Relaxed crystal structures

ThBiSb (P4/nmm), relaxed in r2SCAN:
{"group": "P4/nmm", "origin": 2, "cell": {"a": 4.494, "c": 9.264}, "sites": [["Th", "2c", 0.25, 0.25, 0.2882], ["Bi", "2a", 0.75, 0.25, 0], ["Sb", "2c", 0.25, 0.25, 0.6382]]}

Th3Sb2Te (P4/mmm), relaxed in r2SCAN:
{"group": "P4/mmm", "cell": {"a": 3.877, "c": 11.549}, "sites": [["Te", "1a", 0, 0, 0], ["Sb", "2g", 0, 0, 0.3319], ["Th", "2h", 0.5, 0.5, 0.1717], ["Th", "1d", 0.5, 0.5, 0.5]]}

ThBiSb (I4/mmm), relaxed in r2SCAN:
{"group": "I4/mmm", "cell": {"a": 4.474, "c": 18.751}, "sites": [["Th", "4e", 0, 0, 0.1444], ["Bi", "4c", 0, 0.5, 0], ["Sb", "4e", 0, 0, 0.3166]]}

LuSbTe (P4/nmm), relaxed in r2SCAN:
{"group": "P4/nmm", "origin": 2, "cell": {"a": 4.227, "c": 9.117}, "sites": [["Lu", "2c", 0.25, 0.25, 0.2769], ["Sb", "2a", 0.75, 0.25, 0], ["Te", "2c", 0.25, 0.25, 0.6228]]}

ThBiSb (I4/mmm), relaxed in r2SCAN:
{"group": "I4/mmm", "cell": {"a": 4.482, "c": 37.327}, "sites": [["Bi", "4c", 0, 0.5, 0], ["Bi", "4d", 0, 0.5, 0.25], ["Th", "4e", 0, 0, 0.0725], ["Th", "4e", 0, 0, 0.3219], ["Sb", "4e", 0, 0, 0.1591], ["Sb", "4e", 0, 0, 0.4086]]}

ThBiSb (Pnma), relaxed in r2SCAN:
{"group": "Pnma", "cell": {"a": 7.913, "b": 4.401, "c": 10.757}, "sites": [["Th", "4c", 0.2081, 0.25, 0.3482], ["Bi", "4c", 0.1208, 0.25, 0.0479], ["Sb", "4c", 0.0926, 0.25, 0.6656]]}

ThBiSb (Pnma), relaxed in r2SCAN:
{"group": "Pnma", "cell": {"a": 7.947, "b": 4.416, "c": 10.599}, "sites": [["Th", "4c", 0.2206, 0.25, 0.3466], ["Sb", "4c", 0.113, 0.25, 0.0449], ["Bi", "4c", 0.0901, 0.25, 0.6585]]}
